Relaxed structures from a DFT study of Ar on Mo's site at the 1/2⟨111⟩ screw dislocation in Mo (Im-3m)

They can include metastable forms and reference structures, such as a clean host or a free molecule. Learned potentials proposed many of the starting structures, and made any amorphous part.

The defect in the dipole's cell (ArMo692), relaxed in PBEsol with the first 510 atoms held:
693
Lattice="26.8772 -24.396 1.3538 26.8772 24.396 -1.3538 0 0 8.1315" pbc="T T T"
Mo 27.551 21.079 -1.038
Mo 37.763 12.198 -0.619
Mo 14.741 12.197 -0.55
Mo 18.612 9.994 -0.378
Mo 18.611 14.401 -0.379
Mo 33.944 14.419 -0.445
Mo 18.619 5.584 -0.28
Mo 22.465 7.778 -0.258
Mo 30.125 7.75 -0.296
Mo 26.304 9.98 -0.275
Mo 22.466 12.197 -0.3
Mo 30.128 12.197 -0.337
Mo 26.304 14.414 -0.275
Mo 22.464 16.616 -0.258
Mo 30.125 16.645 -0.294
Mo 26.291 5.543 -0.197
Mo 26.291 18.851 -0.195
Mo 30.104 21.093 -0.162
Mo 18.591 1.157 -0.052
Mo 9.552 3.385 -0.087
Mo 22.445 3.35 -0.132
Mo 26.25 1.105 -0.048
Mo 26.25 23.29 -0.046
Mo 9.573 7.785 0.066
Mo 18.54 -3.298 0.217
Mo 14.756 -1.093 0.219
Mo 13.46 5.582 0.335
Mo 13.452 9.99 0.295
Mo 36.489 14.414 0.348
Mo 4.481 -1.073 0.375
Mo 50.574 -1.123 0.409
Mo 14.707 -5.544 0.492
Mo 8.275 1.167 0.533
Mo 17.328 7.789 0.514
Mo 17.321 12.197 0.467
Mo 32.672 12.197 0.495
Mo 32.671 16.646 0.538
Mo 37.745 -9.991 0.606
Mo 4.43 3.369 0.609
Mo 21.183 9.991 0.593
Mo 28.854 9.975 0.601
Mo 25.027 12.197 0.622
Mo 21.183 14.403 0.593
Mo 28.854 14.42 0.602
Mo 10.887 -7.77 0.749
Mo 13.476 1.164 0.683
Mo 17.332 3.379 0.684
Mo 28.844 5.531 0.683
Mo 21.181 5.573 0.682
Mo 25.023 7.767 0.661
Mo 25.022 16.627 0.661
Mo 21.18 18.821 0.681
Mo 28.843 18.864 0.685
Mo 10.882 -3.336 0.824
Mo 24.998 3.333 0.777
Mo 8.274 5.585 0.841
Mo 24.997 21.062 0.779
Mo 24.946 -1.106 0.948
Mo 21.143 1.14 0.86
Mo 7.066 -5.528 0.996
Mo 28.752 -3.35 1.032
Mo 17.288 -1.068 1.019
Mo 24.905 -18.852 1.096
Mo 24.905 -5.544 1.097
Mo 21.092 -3.304 1.065
Mo 12.16 3.405 1.129
Mo 12.16 7.783 1.13
Mo 32.578 -18.811 1.182
Mo 21.071 -16.646 1.194
Mo 28.732 -16.617 1.158
Mo 24.893 -14.415 1.175
Mo 21.069 -12.198 1.237
Mo 28.731 -12.198 1.2
Mo 24.893 -9.98 1.175
Mo 21.071 -7.75 1.196
Mo 28.732 -7.779 1.159
Mo 49.321 -3.351 1.222
Mo 7.031 -1.067 1.238
Mo 32.585 -14.402 1.279
Mo 17.252 -9.977 1.346
Mo 32.585 -9.994 1.279
Mo 17.254 -5.528 1.26
Mo 16.033 9.992 1.327
Mo 35.216 12.198 1.302
Mo 16.033 14.403 1.326
Mo 35.217 16.638 1.335
Mo 36.455 -12.198 1.45
Mo 13.438 -3.337 1.432
Mo 3.176 1.141 1.397
Mo 16.046 5.584 1.418
Mo 31.4 9.973 1.448
Mo 31.4 14.422 1.449
Mo 13.434 -12.198 1.52
Mo 13.433 -7.771 1.506
Mo 19.9 7.787 1.502
Mo 23.747 9.985 1.53
Mo 19.897 12.197 1.456
Mo 27.58 12.197 1.513
Mo 23.747 14.409 1.53
Mo 19.899 16.607 1.502
Mo 31.394 18.871 1.538
Mo 40.328 -9.991 1.648
Mo 10.846 1.166 1.581
Mo 6.988 3.379 1.576
Mo 19.891 3.368 1.649
Mo 23.737 5.558 1.61
Mo 27.576 7.757 1.552
Mo 27.576 16.637 1.553
Mo 23.736 18.836 1.611
Mo 16.045 1.166 1.726
Mo 27.551 3.316 1.671
Mo 27.551 21.079 1.672
Mo 27.5 -23.273 1.845
Mo 9.613 -5.544 1.763
Mo 27.5 -1.123 1.845
Mo 23.697 1.122 1.766
Mo 23.645 -21.079 1.938
Mo 23.645 -3.317 1.94
Mo 19.838 -1.074 1.882
Mo 10.861 5.582 1.923
Mo 27.46 -18.837 2
Mo 27.46 -5.559 2.001
Mo 5.78 -3.297 2.04
Mo 9.564 -1.092 2.039
Mo 23.621 -16.638 2.058
Mo 31.297 -16.608 2.109
Mo 27.449 -14.409 2.081
Mo 23.616 -12.198 2.098
Mo 27.449 -9.986 2.081
Mo 23.62 -7.758 2.059
Mo 31.297 -7.788 2.109
Mo 19.802 -5.525 2.075
Mo 15.989 -3.308 2.129
Mo 37.763 12.198 2.091
Mo 19.796 -14.423 2.162
Mo 31.3 -12.198 2.155
Mo 19.796 -9.974 2.163
Mo 1.927 -1.089 2.201
Mo 14.747 7.785 2.193
Mo 14.741 12.197 2.161
Mo 35.164 -14.403 2.285
Mo 15.981 -12.198 2.309
Mo 35.163 -9.993 2.284
Mo 15.98 -7.759 2.277
Mo 51.823 1.105 2.303
Mo 5.729 1.157 2.31
Mo 14.768 3.384 2.347
Mo 18.612 9.994 2.332
Mo 18.611 14.401 2.332
Mo 33.944 14.419 2.266
Mo 18.619 5.584 2.431
Mo 30.125 7.75 2.415
Mo 26.304 9.98 2.436
Mo 22.466 12.197 2.411
Mo 30.128 12.197 2.373
Mo 26.304 14.414 2.436
Mo 30.125 16.645 2.417
Mo 39.037 -12.198 2.483
Mo 12.16 -9.986 2.483
Mo 12.16 -5.555 2.483
Mo 12.159 -1.109 2.486
Mo 26.291 5.543 2.514
Mo 22.465 7.778 2.452
Mo 22.464 16.616 2.452
Mo 26.291 18.851 2.515
Mo 30.104 21.093 2.549
Mo 9.552 3.385 2.624
Mo 22.445 3.35 2.579
Mo 26.25 1.105 2.663
Mo 18.591 1.157 2.659
Mo 26.25 23.29 2.665
Mo 26.199 -21.062 2.832
Mo 8.331 -3.307 2.838
Mo 26.198 -3.333 2.834
Mo 22.392 -1.089 2.766
Mo 9.573 7.785 2.777
Mo 22.353 -18.865 2.926
Mo 30.016 -18.822 2.929
Mo 26.174 -16.628 2.949
Mo 26.174 -7.768 2.95
Mo 30.016 -5.574 2.929
Mo 22.352 -5.531 2.928
Mo 18.54 -3.298 2.928
Mo 14.756 -1.093 2.93
Mo 22.342 -14.42 3.009
Mo 30.013 -14.404 3.018
Mo 26.17 -12.198 2.989
Mo 22.342 -9.975 3.01
Mo 30.013 -9.992 3.018
Mo 13.46 5.582 3.046
Mo 13.452 9.99 3.005
Mo 33.869 -16.606 3.099
Mo 18.525 -12.198 3.116
Mo 33.875 -12.198 3.144
Mo 18.525 -7.75 3.074
Mo 4.481 -1.073 3.086
Mo 50.574 -1.123 3.12
Mo 36.489 14.414 3.059
Mo 14.707 -5.544 3.203
Mo 8.275 1.167 3.243
Mo 17.328 7.789 3.224
Mo 17.321 12.197 3.178
Mo 32.672 12.197 3.205
Mo 32.671 16.646 3.249
Mo 37.745 -14.406 3.317
Mo 14.708 -9.982 3.263
Mo 37.745 -9.991 3.316
Mo 4.43 3.369 3.32
Mo 21.183 9.991 3.303
Mo 28.854 9.975 3.312
Mo 25.027 12.197 3.332
Mo 21.183 14.403 3.303
Mo 28.854 14.42 3.313
Mo 13.476 1.164 3.394
Mo 17.332 3.379 3.394
Mo 28.844 5.531 3.393
Mo 21.181 5.573 3.393
Mo 25.023 7.767 3.371
Mo 25.022 16.627 3.372
Mo 21.18 18.821 3.392
Mo 28.844 18.864 3.396
Mo 10.887 -7.77 3.459
Mo 10.882 -3.336 3.535
Mo 24.998 3.333 3.488
Mo 24.997 21.062 3.489
Mo 21.143 1.14 3.571
Mo 8.274 5.585 3.552
Mo 28.753 -21.045 3.743
Mo 7.066 -5.528 3.707
Mo 28.752 -3.35 3.743
Mo 17.288 -1.068 3.73
Mo 24.946 -1.106 3.658
Mo 24.905 -18.852 3.806
Mo 24.905 -5.544 3.808
Mo 21.092 -3.304 3.775
Mo 12.16 3.405 3.839
Mo 12.16 7.783 3.84
Mo 32.578 -18.811 3.893
Mo 21.071 -16.646 3.905
Mo 28.732 -16.617 3.869
Mo 24.893 -14.415 3.885
Mo 21.069 -12.198 3.948
Mo 28.731 -12.198 3.911
Mo 24.893 -9.98 3.886
Mo 21.071 -7.75 3.906
Mo 28.732 -7.779 3.869
Mo 49.321 -3.351 3.932
Mo 7.031 -1.067 3.949
Mo 32.585 -14.402 3.989
Mo 32.585 -9.994 3.989
Mo 17.254 -5.528 3.97
Mo 16.033 9.992 4.037
Mo 35.216 12.198 4.013
Mo 16.033 14.403 4.036
Mo 35.217 16.638 4.045
Mo 17.253 -9.977 4.056
Mo 13.438 -3.337 4.143
Mo 3.176 1.141 4.108
Mo 16.046 5.584 4.129
Mo 13.434 -12.198 4.23
Mo 36.455 -12.198 4.161
Mo 13.433 -7.771 4.217
Mo 19.9 7.787 4.213
Mo 23.747 9.985 4.24
Mo 31.4 9.973 4.158
Mo 19.897 12.197 4.166
Mo 27.58 12.197 4.223
Mo 23.747 14.409 4.24
Mo 31.4 14.422 4.159
Mo 19.899 16.607 4.212
Mo 31.394 18.871 4.248
Mo 10.846 1.166 4.292
Mo 6.988 3.379 4.286
Mo 23.737 5.558 4.321
Mo 27.576 7.757 4.262
Mo 27.576 16.637 4.264
Mo 23.736 18.836 4.321
Mo 40.328 -9.991 4.359
Mo 16.045 1.166 4.437
Mo 27.551 3.316 4.381
Mo 19.891 3.368 4.359
Mo 27.551 21.079 4.383
Mo 9.613 -5.544 4.473
Mo 23.697 1.122 4.476
Mo 27.5 -23.273 4.556
Mo 23.645 -21.079 4.649
Mo 19.838 -1.074 4.593
Mo 27.5 -1.123 4.556
Mo 10.861 5.582 4.634
Mo 27.46 -18.837 4.71
Mo 27.46 -5.559 4.711
Mo 23.645 -3.317 4.651
Mo 9.564 -1.092 4.749
Mo 23.621 -16.638 4.768
Mo 31.297 -16.608 4.82
Mo 27.449 -14.409 4.792
Mo 23.616 -12.198 4.809
Mo 27.449 -9.986 4.792
Mo 23.62 -7.758 4.77
Mo 31.297 -7.788 4.819
Mo 19.802 -5.525 4.785
Mo 5.78 -3.298 4.751
Mo 15.989 -3.308 4.839
Mo 37.763 12.198 4.802
Mo 19.796 -14.423 4.873
Mo 31.3 -12.198 4.865
Mo 19.796 -9.974 4.874
Mo 1.927 -1.089 4.911
Mo 14.747 7.785 4.903
Mo 14.741 12.197 4.871
Mo 35.164 -14.403 4.996
Mo 15.981 -12.198 5.019
Mo 35.163 -9.993 4.995
Mo 15.98 -7.759 4.987
Mo 51.823 1.105 5.013
Mo 5.729 1.157 5.021
Mo 18.612 9.994 5.043
Mo 18.611 14.401 5.042
Mo 33.944 14.419 4.976
Mo 14.768 3.384 5.058
Mo 18.619 5.584 5.141
Mo 30.125 7.75 5.125
Mo 26.304 9.98 5.146
Mo 22.466 12.197 5.121
Mo 30.128 12.197 5.084
Mo 26.304 14.414 5.146
Mo 30.125 16.645 5.127
Mo 39.037 -12.198 5.193
Mo 12.16 -9.986 5.193
Mo 12.16 -5.555 5.193
Mo 12.159 -1.109 5.196
Mo 26.291 5.543 5.224
Mo 22.465 7.778 5.163
Mo 22.464 16.616 5.163
Mo 26.291 18.851 5.226
Mo 9.552 3.385 5.334
Mo 22.445 3.35 5.289
Mo 30.104 21.093 5.259
Mo 26.25 1.105 5.373
Mo 18.591 1.157 5.369
Mo 26.25 23.29 5.375
Mo 26.199 -21.062 5.543
Mo 8.331 -3.307 5.549
Mo 26.198 -3.333 5.544
Mo 22.392 -1.089 5.476
Mo 9.573 7.785 5.487
Mo 22.353 -18.865 5.636
Mo 30.016 -18.822 5.64
Mo 30.016 -5.574 5.639
Mo 22.352 -5.531 5.639
Mo 18.54 -3.298 5.638
Mo 14.756 -1.093 5.64
Mo 26.174 -16.628 5.66
Mo 22.342 -14.42 5.719
Mo 30.013 -14.404 5.729
Mo 26.17 -12.198 5.7
Mo 22.342 -9.975 5.72
Mo 30.013 -9.992 5.729
Mo 26.174 -7.768 5.661
Mo 13.452 9.99 5.716
Mo 33.869 -16.606 5.809
Mo 18.525 -12.198 5.827
Mo 18.525 -7.75 5.785
Mo 4.481 -1.073 5.796
Mo 50.574 -1.123 5.83
Mo 13.46 5.582 5.756
Mo 36.489 14.414 5.769
Mo 33.875 -12.198 5.854
Mo 14.707 -5.544 5.913
Mo 17.328 7.789 5.935
Mo 17.321 12.197 5.888
Mo 32.672 12.197 5.916
Mo 37.745 -14.406 6.027
Mo 14.708 -9.982 5.973
Mo 37.745 -9.991 6.027
Mo 8.275 1.167 5.954
Mo 4.43 3.369 6.03
Mo 21.183 9.991 6.014
Mo 28.854 9.975 6.022
Mo 25.027 12.197 6.043
Mo 21.183 14.403 6.014
Mo 28.854 14.42 6.024
Mo 32.671 16.646 5.96
Mo 13.476 1.164 6.105
Mo 17.332 3.379 6.105
Mo 28.844 5.531 6.104
Mo 21.181 5.573 6.103
Mo 25.023 7.767 6.082
Mo 25.022 16.627 6.083
Mo 21.18 18.821 6.103
Mo 28.844 18.864 6.107
Mo 10.887 -7.77 6.17
Mo 10.882 -3.336 6.245
Mo 24.998 3.333 6.198
Mo 24.997 21.062 6.2
Mo 21.143 1.14 6.281
Mo 8.274 5.585 6.262
Mo 7.066 -5.528 6.417
Mo 17.288 -1.068 6.44
Mo 24.946 -1.106 6.369
Mo 28.753 -21.045 6.454
Mo 24.905 -18.852 6.517
Mo 24.905 -5.544 6.518
Mo 28.752 -3.35 6.453
Mo 21.092 -3.304 6.486
Mo 32.578 -18.811 6.603
Mo 21.071 -16.646 6.615
Mo 28.732 -16.617 6.579
Mo 24.893 -14.415 6.596
Mo 28.731 -12.198 6.621
Mo 24.893 -9.98 6.596
Mo 21.071 -7.75 6.617
Mo 28.732 -7.779 6.58
Mo 49.321 -3.351 6.643
Mo 12.16 3.405 6.55
Mo 12.16 7.783 6.551
Mo 32.585 -14.402 6.7
Mo 21.069 -12.198 6.658
Mo 32.585 -9.994 6.7
Mo 17.254 -5.528 6.681
Mo 7.031 -1.067 6.659
Mo 16.033 9.992 6.748
Mo 35.216 12.198 6.724
Mo 16.033 14.403 6.747
Mo 17.253 -9.977 6.767
Mo 3.176 1.141 6.819
Mo 16.046 5.584 6.839
Mo 35.217 16.638 6.756
Mo 13.434 -12.198 6.941
Mo 36.455 -12.198 6.871
Mo 13.433 -7.771 6.927
Mo 13.438 -3.337 6.854
Mo 19.9 7.787 6.924
Mo 31.4 9.973 6.869
Mo 19.897 12.197 6.877
Mo 27.58 12.197 6.934
Mo 31.4 14.422 6.87
Mo 19.899 16.607 6.923
Mo 10.846 1.166 7.003
Mo 6.988 3.379 6.997
Mo 23.737 5.558 7.032
Mo 27.576 7.757 6.973
Mo 23.747 9.985 6.951
Mo 23.747 14.409 6.951
Mo 27.576 16.637 6.974
Mo 23.736 18.836 7.032
Mo 31.394 18.871 6.959
Mo 40.328 -9.991 7.069
Mo 16.045 1.166 7.148
Mo 27.551 3.316 7.092
Mo 19.891 3.368 7.07
Mo 9.613 -5.544 7.184
Mo 23.697 1.122 7.187
Mo 27.5 -23.273 7.266
Mo 19.838 -1.074 7.304
Mo 27.5 -1.123 7.266
Mo 10.861 5.582 7.345
Mo 23.645 -21.079 7.359
Mo 27.46 -18.837 7.421
Mo 27.46 -5.559 7.421
Mo 23.645 -3.317 7.361
Mo 23.621 -16.638 7.479
Mo 31.297 -16.608 7.53
Mo 27.449 -14.409 7.502
Mo 23.616 -12.198 7.519
Mo 27.449 -9.986 7.502
Mo 23.62 -7.758 7.48
Mo 31.297 -7.788 7.529
Mo 19.802 -5.525 7.496
Mo 5.78 -3.297 7.462
Mo 15.989 -3.308 7.55
Mo 9.564 -1.092 7.46
Mo 19.796 -14.423 7.583
Mo 31.3 -12.198 7.575
Mo 19.796 -9.974 7.584
Mo 1.927 -1.089 7.622
Mo 14.747 7.785 7.614
Mo 35.164 -14.403 7.705
Mo 15.981 -12.198 7.729
Mo 35.163 -9.993 7.705
Mo 15.98 -7.759 7.698
Mo 51.823 1.105 7.724
Mo 5.729 1.157 7.732
Mo 14.768 3.384 7.769
Mo 39.037 -12.198 7.903
Mo 12.16 -9.986 7.904
Mo 12.16 -5.555 7.904
Mo 12.159 -1.109 7.907
Mo 22.392 -1.089 8.187
Mo 26.199 -21.062 8.253
Mo 22.353 -18.865 8.346
Mo 30.016 -5.574 8.349
Mo 22.352 -5.531 8.349
Mo 8.33 -3.307 8.26
Mo 26.198 -3.333 8.254
Mo 30.016 -18.822 8.35
Mo 26.174 -16.628 8.37
Mo 22.342 -14.42 8.429
Mo 30.013 -14.404 8.439
Mo 26.17 -12.198 8.41
Mo 22.342 -9.975 8.43
Mo 30.013 -9.992 8.439
Mo 26.174 -7.768 8.371
Mo 33.869 -16.606 8.519
Mo 18.525 -12.198 8.537
Mo 18.525 -7.75 8.495
Mo 33.875 -12.198 8.564
Mo 37.745 -14.406 8.737
Mo 14.708 -9.982 8.684
Mo 28.753 -21.045 9.164
Mo 33.944 9.976 -0.442
Mo 30.1 3.304 -0.155
Mo 44.132 5.528 -0.108
Mo 40.335 3.343 0.046
Mo 33.861 -3.382 0.242
Mo 40.309 7.772 0.152
Mo 46.769 -3.37 0.278
Mo 37.712 -1.207 0.323
Mo 42.934 -1.174 0.302
Mo 36.488 5.552 0.412
Mo 36.489 9.983 0.35
Mo 46.719 1.071 0.508
Mo 32.671 7.751 0.542
Mo 37.737 -5.585 0.573
Mo 32.651 3.297 0.706
Mo 42.881 3.315 0.735
Mo 46.682 5.525 0.711
Mo 41.623 -7.788 0.83
Mo 36.364 1.114 0.776
Mo 28.8 1.088 0.854
Mo 42.855 7.756 0.913
Mo 41.644 -3.38 0.964
Mo 32.602 -1.161 0.981
Mo 45.496 -5.586 1.062
Ar 39.039 0.835 1.129
Mo 39.036 5.564 1.129
Mo 39.037 9.989 1.129
Mo 32.577 -5.586 1.19
Mo 17.253 -14.418 1.344
Mo 36.429 -3.379 1.285
Mo 45.471 -1.162 1.271
Mo 35.219 7.756 1.344
Mo 36.45 -7.788 1.422
Mo 49.275 1.088 1.401
Mo 41.709 1.113 1.475
Mo 35.193 3.315 1.519
Mo 45.423 3.296 1.548
Mo 31.392 5.525 1.544
Mo 40.336 -5.585 1.678
Mo 31.354 1.072 1.746
Mo 41.586 5.551 1.844
Mo 44.204 -7.791 1.862
Mo 35.139 -1.174 1.949
Mo 40.36 -1.208 1.925
Mo 41.585 9.983 1.907
Mo 31.304 -3.37 1.975
Mo 44.212 -3.382 2.009
Mo 37.765 7.772 2.105
Mo 35.15 -5.589 2.21
Mo 48.025 -1.144 2.201
Mo 37.739 3.342 2.209
Mo 44.153 1.064 2.321
Mo 33.943 9.978 2.267
Mo 47.974 3.303 2.409
Mo 33.942 5.528 2.364
Mo 39.037 -7.787 2.482
Mo 39.046 -3.408 2.486
Mo 33.876 1.06 2.643
Mo 30.102 3.303 2.556
Mo 44.133 5.529 2.601
Mo 42.923 -5.587 2.753
Mo 30.05 -1.142 2.763
Mo 40.31 3.357 2.776
Mo 40.311 7.775 2.861
Mo 33.864 -3.382 2.952
Mo 46.769 -3.37 2.989
Mo 42.911 -1.172 3.014
Mo 18.525 -16.646 3.068
Mo 33.869 -7.791 3.101
Mo 37.683 -1.267 3.105
Mo 36.498 5.536 3.118
Mo 36.489 9.984 3.06
Mo 46.727 1.073 3.217
Mo 37.735 -5.585 3.279
Mo 32.671 7.75 3.252
Mo 32.648 3.298 3.418
Mo 46.68 5.523 3.422
Mo 41.624 -7.789 3.539
Mo 36.38 1.073 3.485
Mo 42.872 3.315 3.456
Mo 28.802 1.088 3.563
Mo 42.857 7.759 3.627
Mo 41.643 -3.387 3.667
Mo 32.593 -1.16 3.695
Mo 45.496 -5.586 3.773
Mo 39.038 5.568 3.843
Mo 39.037 9.986 3.84
Mo 32.577 -5.584 3.901
Mo 36.431 -3.386 4.004
Mo 45.477 -1.155 3.973
Mo 38.937 1.132 3.955
Mo 17.253 -14.42 4.053
Mo 36.45 -7.79 4.134
Mo 49.27 1.087 4.111
Mo 35.215 7.763 4.053
Mo 41.605 1.084 4.196
Mo 35.19 3.305 4.231
Mo 45.419 3.29 4.254
Mo 31.393 5.525 4.256
Mo 40.338 -5.587 4.392
Mo 31.348 1.071 4.464
Mo 41.583 5.546 4.548
Mo 44.203 -7.789 4.572
Mo 40.335 -1.195 4.595
Mo 41.585 9.985 4.617
Mo 31.306 -3.369 4.686
Mo 44.208 -3.378 4.718
Mo 35.125 -1.175 4.67
Mo 37.76 7.771 4.813
Mo 35.151 -5.59 4.919
Mo 48.026 -1.145 4.913
Mo 37.743 3.357 4.901
Mo 44.174 1.06 5.028
Mo 33.945 9.976 4.978
Mo 47.973 3.305 5.12
Mo 33.944 5.532 5.073
Mo 39.037 -7.786 5.192
Mo 39.037 -3.414 5.191
Mo 30.101 3.305 5.265
Mo 44.13 5.532 5.313
Mo 33.9 1.061 5.355
Mo 42.922 -5.591 5.464
Mo 30.048 -1.144 5.472
Mo 40.331 3.356 5.486
Mo 40.313 7.771 5.575
Mo 33.865 -3.378 5.665
Mo 46.767 -3.37 5.698
Mo 42.948 -1.176 5.711
Mo 18.527 -16.646 5.778
Mo 33.87 -7.789 5.812
Mo 37.738 -1.194 5.783
Mo 36.491 5.546 5.84
Mo 36.489 9.985 5.772
Mo 46.726 1.071 5.922
Mo 37.735 -5.587 5.991
Mo 32.67 7.75 5.964
Mo 32.655 3.29 6.131
Mo 46.681 5.525 6.131
Mo 41.623 -7.79 6.25
Mo 36.468 1.085 6.188
Mo 42.883 3.306 6.155
Mo 28.804 1.087 6.276
Mo 42.859 7.763 6.335
Mo 41.642 -3.386 6.377
Mo 32.598 -1.154 6.41
Mo 39.137 1.133 6.431
Mo 45.496 -5.584 6.483
Mo 39.035 5.569 6.546
Mo 39.037 9.986 6.549
Mo 32.578 -5.585 6.61
Mo 36.43 -3.386 6.714
Mo 45.48 -1.16 6.689
Mo 17.252 -14.42 6.765
Mo 36.45 -7.789 6.844
Mo 49.272 1.088 6.823
Mo 35.217 7.76 6.761
Mo 41.694 1.073 6.898
Mo 35.201 3.316 6.929
Mo 45.425 3.297 6.967
Mo 31.395 5.523 6.965
Mo 40.338 -5.585 7.104
Mo 31.347 1.073 7.168
Mo 44.205 -7.791 7.283
Mo 40.388 -1.266 7.274
Mo 41.575 5.537 7.27
Mo 41.585 9.984 7.329
Mo 31.304 -3.369 7.395
Mo 44.209 -3.383 7.43
Mo 35.163 -1.171 7.368
Mo 37.762 7.775 7.528
Mo 35.151 -5.586 7.63
Mo 48.024 -1.143 7.623
Mo 37.763 3.357 7.612
Mo 44.198 1.06 7.741
Mo 47.972 3.303 7.83
Mo 33.94 5.529 7.786
Mo 39.037 -7.787 7.901
Mo 39.028 -3.407 7.896
Mo 33.92 1.064 8.064
Mo 42.924 -5.59 8.172
Mo 30.049 -1.143 8.184
Mo 18.525 -16.646 8.489
Mo 33.869 -7.791 8.522
